Relaxed surfaces of Lu2Ni2O7 (Fd-3m)

Miller indices refer to the conventional cell with roughly a = 9.7 Å. A slab's termination, or an adsorbate's site, needn't be the most stable one. Unless it was free, the lattice is the bulk crystal's, which may come from another functional.

A (111) slab (8 Lu, 8 Ni and 28 O atoms), relaxed in r2SCAN+U with the first 19 atoms held:
44
Lattice="6.8545 0 0 -3.4273 5.9362 0 0 0 25.0342" pbc="T T F"
O 5.141 0.989 10.171
Lu 0 0 10.87
Lu 3.427 0 10.87
Lu -1.714 2.968 10.87
Ni 1.714 2.968 10.87
O -1.714 4.947 11.57
O 0.303 2.154 11.818
O 3.124 2.154 11.818
O 1.714 4.597 11.818
O 3.73 0.175 13.217
O 6.551 0.175 13.217
O 5.141 2.618 13.217
Ni 0 1.979 13.669
Ni 3.427 1.979 13.669
Lu -1.714 4.947 13.669
Ni 1.714 4.947 13.669
O 1.714 1.339 14.121
O 0.303 3.782 14.121
O 3.124 3.782 14.121
O 0.331 2.17 7.682
O 3.096 2.17 7.682
O 1.714 4.565 7.682
Lu 5.141 0.989 8.042
Ni 1.714 1.058 8.168
Ni 0.059 3.923 8.168
Ni 3.368 3.923 8.168
O -1.714 3.291 8.443
O -3.147 5.775 8.443
O -0.28 5.775 8.443
O 1.714 1.32 9.972
O 0.287 3.792 9.972
O 3.141 3.792 9.972
O -0.288 1.812 15.481
O 3.715 1.812 15.481
O 1.714 5.279 15.481
O -1.714 4.947 15.756
Ni 5.141 0.989 16.405
Lu 1.714 1.024 16.496
Lu 0.03 3.94 16.496
Lu 3.397 3.94 16.496
O 3.677 0.144 17.29
O 6.605 0.144 17.29
O 5.141 2.68 17.29
O 1.714 2.968 17.275

A (110) slab (12 Lu, 12 Ni and 42 O atoms), relaxed in r2SCAN+U:
66
Lattice="6.8545 0 0 0 9.6937 0 0 0 25.5218" pbc="T T F"
O 3.509 3.897 7.633
Lu 1.608 3.027 7.718
O 1.187 5.642 7.796
O 6.483 3.596 7.93
Ni 4.878 2.929 8.21
O 2.311 6.148 8.212
O 1.774 1.317 8.918
O 5.123 5.636 9.17
O 5.179 8.532 9.194
O 5.29 1.581 9.274
Ni 6.845 4.836 9.322
Ni 3.359 4.905 9.281
O 1.746 8.258 9.392
O 1.699 4.055 9.533
Lu 0.055 9.613 9.543
Lu 3.442 9.595 9.533
O 3.788 3.556 10.673
O 3.144 6.038 10.739
O 0.316 6.065 10.681
O 6.525 3.609 10.774
Lu 5.168 7.129 10.827
Lu 1.768 2.372 11.018
Ni 5.184 2.375 11.04
Ni 1.737 7.285 11.031
O 3.74 1.166 11.319
O 6.637 1.191 11.348
O 0.286 8.419 11.376
O 3.201 8.412 11.378
O 1.758 0.705 12.734
O 5.121 3.178 12.734
O 1.75 3.563 12.734
Lu 3.464 4.845 12.734
Lu 0.025 4.853 12.734
O 5.171 6.087 12.734
O 1.721 6.432 12.734
O 5.178 8.912 12.734
Ni 3.478 9.647 12.734
Ni 0.029 9.656 12.734
O 3.74 1.166 14.149
O 6.637 1.192 14.12
O 0.286 8.42 14.092
O 3.201 8.412 14.09
Lu 1.768 2.372 14.45
Ni 5.184 2.376 14.428
Ni 1.737 7.285 14.437
Lu 5.168 7.129 14.641
O 6.524 3.61 14.694
O 3.144 6.038 14.729
O 3.788 3.556 14.795
O 0.316 6.066 14.787
O 1.698 4.055 15.935
Lu 0.055 9.614 15.925
Lu 3.442 9.596 15.935
Ni 6.845 4.837 16.146
O 1.746 8.259 16.076
O 5.291 1.581 16.195
Ni 3.358 4.905 16.187
O 5.123 5.636 16.298
O 5.179 8.532 16.274
O 1.774 1.317 16.55
Ni 4.878 2.93 17.258
O 2.311 6.149 17.257
O 6.483 3.596 17.538
Lu 1.608 3.027 17.75
O 1.187 5.641 17.672
O 3.508 3.897 17.835

A (111) slab (16 Lu, 16 Ni and 56 O atoms), relaxed in r2SCAN+U with the first 38 atoms held:
88
Lattice="6.8545 0 0 0 11.8723 0 0 0 26.4334" pbc="T T F"
Lu 1.714 0.989 11.365
Ni 5.141 0.989 11.365
Ni 0 3.957 11.365
Ni 3.427 3.957 11.365
Ni 1.714 6.926 11.365
Lu 5.141 6.926 11.365
Ni 0 9.894 11.365
Ni 3.427 9.894 11.365
O 1.714 3.318 11.818
O 0.303 5.761 11.818
O 3.124 5.761 11.818
O 5.141 9.254 11.818
O 3.73 11.697 11.818
O 6.551 11.697 11.818
O 5.141 1.339 13.217
O 3.73 3.782 13.217
O 6.551 3.782 13.217
O 1.714 7.275 13.217
O 0.303 9.719 13.217
O 3.124 9.719 13.217
O 1.714 0.989 13.464
O 5.141 6.926 13.464
Lu 0 0 14.164
Lu 3.427 0 14.164
Lu 1.714 2.968 14.164
Ni 5.141 2.968 14.164
Lu 0 5.936 14.164
Lu 3.427 5.936 14.164
Ni 1.714 8.904 14.164
Lu 5.141 8.904 14.164
O 1.714 4.947 14.863
O 5.141 10.883 14.863
O 3.73 2.154 15.111
O 6.551 2.154 15.111
O 5.141 4.597 15.111
O 0.303 8.09 15.111
O 3.124 8.09 15.111
O 1.714 10.533 15.111
O 1.714 8.948 7.649
O 5.141 2.899 7.74
O 0.272 5.833 7.655
O 3.156 5.833 7.655
O 5.141 9.099 7.794
Lu 5.141 4.965 8.483
Lu 0.03 7.915 8.496
Lu 3.397 7.915 8.496
Ni 1.714 5.137 8.597
Lu 1.714 10.721 8.703
O 1.714 1.03 8.78
Lu 3.572 2.073 8.829
Lu 6.709 2.073 8.829
Ni 5.141 10.576 8.848
O 5.141 6.901 9.28
O 5.141 0.563 9.441
O 0.355 4.086 9.449
O 3.072 4.086 9.449
O 1.714 6.678 9.539
O 3.513 10.138 9.476
O 6.768 10.138 9.476
O 5.141 4.556 10.844
O 3.714 2.136 10.949
O 6.568 2.136 10.949
O 0.301 8.098 10.903
O 3.126 8.098 10.903
O 1.714 10.583 10.996
O 5.141 8.605 16.414
O 0.282 0.187 16.456
O 3.145 0.187 16.456
O 3.73 6.082 16.536
O 6.552 6.082 16.536
O 1.714 2.637 16.565
Ni 3.469 1.986 16.901
Ni 6.813 1.986 16.901
Ni 5.141 4.852 16.882
Ni 3.457 7.956 16.922
Ni 6.825 7.956 16.922
Lu 1.714 5.008 17.03
Ni 1.714 10.921 16.955
Lu 5.141 10.884 17.05
O 5.141 1.343 17.371
O 3.749 3.758 17.371
O 6.533 3.758 17.371
O 1.714 7.282 17.402
O 0.245 9.75 17.396
O 3.183 9.75 17.396
O 1.714 11.715 18.514
O 4.498 7.647 18.663
O 5.783 7.647 18.663

A (111) slab (16 Lu, 16 Ni and 56 O atoms), relaxed in r2SCAN+U with the first 38 atoms held:
88
Lattice="6.8545 0 0 0 11.8723 0 0 0 26.4334" pbc="T T F"
Lu 1.714 0.989 11.365
Ni 5.141 0.989 11.365
Ni 0 3.957 11.365
Ni 3.427 3.957 11.365
Ni 1.714 6.926 11.365
Lu 5.141 6.926 11.365
Ni 0 9.894 11.365
Ni 3.427 9.894 11.365
O 1.714 3.318 11.818
O 0.303 5.761 11.818
O 3.124 5.761 11.818
O 5.141 9.254 11.818
O 3.73 11.697 11.818
O 6.551 11.697 11.818
O 5.141 1.339 13.217
O 3.73 3.782 13.217
O 6.551 3.782 13.217
O 1.714 7.275 13.217
O 0.303 9.719 13.217
O 3.124 9.719 13.217
O 1.714 0.989 13.464
O 5.141 6.926 13.464
Lu 0 0 14.164
Lu 3.427 0 14.164
Lu 1.714 2.968 14.164
Ni 5.141 2.968 14.164
Lu 0 5.936 14.164
Lu 3.427 5.936 14.164
Ni 1.714 8.904 14.164
Lu 5.141 8.904 14.164
O 1.714 4.947 14.863
O 5.141 10.883 14.863
O 3.73 2.154 15.111
O 6.551 2.154 15.111
O 5.141 4.597 15.111
O 0.303 8.09 15.111
O 3.124 8.09 15.111
O 1.714 10.533 15.111
O 5.141 2.901 7.738
O 0.268 5.835 7.654
O 3.16 5.835 7.654
O 1.714 8.952 7.654
O 5.141 9.108 7.781
Lu 5.141 4.968 8.481
Lu 0.032 7.91 8.494
Lu 3.396 7.91 8.494
Ni 1.714 5.134 8.595
Lu 1.714 10.717 8.717
O 1.714 1.026 8.783
Lu 3.571 2.078 8.827
Lu 6.711 2.078 8.827
Ni 5.141 10.588 8.823
O 5.141 6.907 9.279
O 5.141 0.567 9.432
O 0.355 4.085 9.447
O 3.072 4.085 9.447
O 1.714 6.681 9.54
O 3.525 10.131 9.48
O 6.757 10.131 9.48
O 5.141 4.557 10.843
O 3.714 2.136 10.948
O 6.567 2.136 10.948
O 0.302 8.098 10.905
O 3.126 8.098 10.905
O 1.714 10.582 10.994
O 5.141 8.601 16.416
O 0.281 0.187 16.48
O 3.147 0.187 16.48
O 3.729 6.082 16.534
O 6.553 6.082 16.534
O 1.714 2.643 16.57
Ni 3.475 1.999 16.897
Ni 6.807 1.999 16.897
Ni 5.141 4.859 16.888
Ni 3.456 7.949 16.92
Ni 6.826 7.949 16.92
Lu 1.714 5.007 17.029
Ni 1.714 10.896 16.961
Lu 5.141 10.888 17.048
O 5.141 1.356 17.367
O 3.749 3.762 17.376
O 6.533 3.762 17.376
O 1.714 7.278 17.402
O 0.242 9.738 17.384
O 3.185 9.738 17.384
O 1.714 11.562 18.564
O 4.499 7.631 18.661
O 5.783 7.631 18.661

A (331) slab (20 Lu, 20 Ni and 70 O atoms), relaxed in r2SCAN+U with the first 42 atoms held:
110
Lattice="6.8545 0 0 3.4273 14.939 0 0 0 26.1968" pbc="T T F"
O 5.141 5.48 11.152
Ni 3.427 4.718 11.332
Ni 6.855 4.718 11.332
Ni 5.141 12.187 11.332
Lu 8.568 12.187 11.332
O 1.714 3.955 11.512
O 3.73 11.077 11.905
O 6.551 11.077 11.905
O 5.141 1.597 12.068
O 1.714 1.179 12.166
Lu 0 0 12.444
Lu 3.427 0 12.444
O 3.124 6.221 12.427
O 7.158 6.221 12.427
Ni 1.714 7.47 12.444
Lu 5.141 7.47 12.444
O 3.124 8.718 12.461
O 7.158 8.718 12.461
O 8.568 13.76 12.722
O 5.141 13.342 12.82
O 3.73 3.862 12.983
O 6.551 3.862 12.983
O 8.568 10.984 13.376
Lu 1.714 2.752 13.556
Ni 5.141 2.752 13.556
Ni 3.427 10.221 13.556
Ni 6.855 10.221 13.556
O 5.141 9.459 13.736
O 3.73 1.642 14.129
O 6.551 1.642 14.129
O 1.714 7.1 14.292
O 5.141 6.683 14.39
Lu 3.427 5.504 14.668
Lu 6.855 5.504 14.668
O 3.73 11.724 14.651
O 6.551 11.724 14.651
Ni 5.141 12.973 14.668
Lu 8.568 12.973 14.668
O 3.73 14.222 14.685
O 6.551 14.222 14.685
O 1.714 4.324 14.946
O 5.141 3.907 15.044
O 5.141 5.074 7.577
O 1.714 5.385 7.714
O 3.704 10.356 7.955
O 6.578 10.356 7.955
Lu 8.568 11.594 7.991
O 1.714 2.7 8.136
O 3.752 12.743 8.082
O 6.53 12.743 8.082
Lu 3.431 3.962 8.168
Lu 6.85 3.962 8.168
Ni 5.141 11.492 8.17
O 5.141 2.41 8.379
O 3.163 7.676 8.548
O 7.119 7.676 8.548
Lu 5.141 6.635 9.006
Ni 1.714 6.622 9.13
O 5.141 14.805 9.065
O 8.568 13.442 9.237
Ni 3.482 14.102 9.222
Ni 6.8 14.102 9.222
O 3.155 5.549 9.715
O 7.127 5.549 9.715
O 8.568 10.684 9.839
O 5.141 11.009 9.892
Lu 3.394 9.33 9.973
Lu 6.888 9.33 9.973
Lu 1.714 1.895 10.092
O 3.722 0.723 10.199
O 6.56 0.723 10.199
Ni 5.141 1.996 10.199
O 3.711 3.2 10.264
O 6.571 3.2 10.264
O 5.141 8.251 10.461
O 8.568 7.851 10.592
O 3.704 13.28 10.804
O 6.578 13.28 10.804
O 3.131 9.389 15.201
O 7.15 9.389 15.201
O 1.714 1.543 15.611
Ni 3.421 0.773 15.789
Ni 6.861 0.773 15.789
Ni 8.568 8.342 15.784
Lu 5.141 8.378 15.781
O 5.141 0.028 15.957
O 3.187 7.216 16.347
O 7.095 7.216 16.347
O 5.141 12.525 16.448
O 8.568 12.276 16.643
Ni 5.141 3.408 16.754
O 3.752 2.258 16.868
O 6.53 2.258 16.868
Lu 1.714 3.419 16.904
O 3.692 4.613 16.913
O 6.589 4.613 16.913
Lu 3.427 10.988 16.972
Lu 6.855 10.988 16.972
O 8.568 9.543 17.261
O 5.141 9.811 17.289
O 3.758 14.826 17.394
O 6.524 14.826 17.394
Ni 3.444 6.166 17.792
Ni 6.838 6.166 17.792
Ni 5.141 13.654 17.804
Lu 8.568 13.882 17.913
O 1.714 5.617 18.101
O 5.141 6.578 18.148
O 3.679 12.679 18.486
O 6.603 12.679 18.486

A (211) slab (24 Lu, 24 Ni and 84 O atoms), relaxed in r2SCAN+U with the first 56 atoms held:
132
Lattice="6.8545 0 0 0 16.79 0 0 0 28.6266" pbc="T T F"
Ni 1.714 5.597 11.927
Lu 5.141 5.597 11.927
O 1.714 11.893 11.927
Lu 1.714 13.992 11.927
Ni 5.141 13.992 11.927
O 1.714 16.09 11.927
O 5.141 3.25 12.277
O 5.141 15.843 12.277
O 0.303 4.65 12.742
O 3.124 4.65 12.742
O 0.303 8.847 12.742
O 3.124 8.847 12.742
Ni 0 2.798 12.917
Ni 3.427 2.798 12.917
Lu 0 11.193 12.917
Lu 3.427 11.193 12.917
O 3.73 0.947 13.092
O 6.551 0.947 13.092
O 3.73 13.54 13.092
O 6.551 13.54 13.092
O 1.714 2.346 13.556
O 1.714 6.544 13.556
Lu 1.714 0 13.906
Ni 5.141 0 13.906
O 5.141 6.296 13.906
Ni 1.714 8.395 13.906
Lu 5.141 8.395 13.906
O 5.141 10.494 13.906
O 1.714 10.246 14.256
O 1.714 14.444 14.256
O 3.73 3.25 14.721
O 6.551 3.25 14.721
O 3.73 15.843 14.721
O 6.551 15.843 14.721
Lu 0 5.597 14.895
Lu 3.427 5.597 14.895
Ni 0 13.992 14.895
Ni 3.427 13.992 14.895
O 0.303 7.943 15.07
O 3.124 7.943 15.07
O 0.303 12.14 15.07
O 3.124 12.14 15.07
O 5.141 0.947 15.535
O 5.141 13.54 15.535
O 1.714 0.7 15.885
Lu 1.714 2.798 15.885
Ni 5.141 2.798 15.885
O 1.714 4.897 15.885
Ni 1.714 11.193 15.885
Lu 5.141 11.193 15.885
O 5.141 4.65 16.235
O 5.141 8.847 16.235
O 0.303 10.246 16.699
O 3.124 10.246 16.699
O 0.303 14.444 16.699
O 3.124 14.444 16.699
O 1.714 6.207 7.795
O 5.141 4.831 8.367
O 0.306 3.297 8.908
O 3.121 3.297 8.908
Lu 0.223 5.596 8.979
Lu 3.205 5.596 8.979
O 4.442 7.808 9.22
O 5.84 7.808 9.22
O 1.714 0.924 9.713
Lu 5.141 2.715 9.739
O 5.141 0.653 9.797
O 1.714 13.357 9.79
O 5.141 4.95 9.86
Lu 1.714 11.268 9.928
Ni 1.714 2.792 10.018
O 1.714 8.515 10.173
O 1.714 4.668 10.358
Ni 5.141 10.618 10.466
O 3.434 10.252 10.58
O 6.848 10.252 10.58
O 3.735 14.503 10.818
O 6.547 14.503 10.818
Lu 3.432 0.047 10.866
Lu 6.85 0.047 10.866
Ni 0.033 8.342 10.951
Ni 3.394 8.342 10.951
O 0.257 2.351 11.146
O 3.17 2.351 11.146
O 0.255 6.525 11.127
O 3.172 6.525 11.127
O 5.141 11.987 11.64
O 5.141 8.046 11.666
Ni 0.014 8.399 16.836
Ni 3.413 8.399 16.836
Lu 3.447 0.012 16.895
Lu 6.835 0.012 16.895
O 3.721 2.335 16.995
O 6.561 2.335 16.995
O 3.702 6.568 17.087
O 6.58 6.568 17.087
O 1.714 12.148 17.534
Lu 5.141 14.029 17.65
O 1.714 8.033 17.715
Ni 5.141 5.552 17.817
Lu 1.714 5.577 17.899
O 5.141 11.971 17.857
Ni 1.714 14.004 17.85
O 1.714 15.874 18.139
O 5.141 16.123 18.085
O 1.714 3.334 18.241
O 3.752 4.666 18.625
O 6.529 4.666 18.625
Ni 3.488 2.86 18.726
Ni 6.793 2.86 18.726
Lu 0.02 11.355 18.931
Lu 3.407 11.355 18.931
O 0.276 1.053 19.046
O 3.151 1.053 19.046
O 0.342 13.574 19.031
O 3.085 13.574 19.031
O 5.141 2.456 19.431
O 5.141 9.862 19.372
Ni 1.714 16.787 19.697
Lu 1.714 8.445 19.829
O 1.714 10.468 19.88
Lu 5.141 0.226 20.002
O 3.553 7.676 20.244
O 6.729 7.676 20.244
Ni 5.141 8.317 20.21
O 0.336 15.979 20.538
O 3.091 15.979 20.538
Ni 3.757 14.306 20.554
Ni 6.525 14.306 20.554
O 4.427 12.572 20.75
O 5.855 12.572 20.75
O 5.141 15.089 21.396
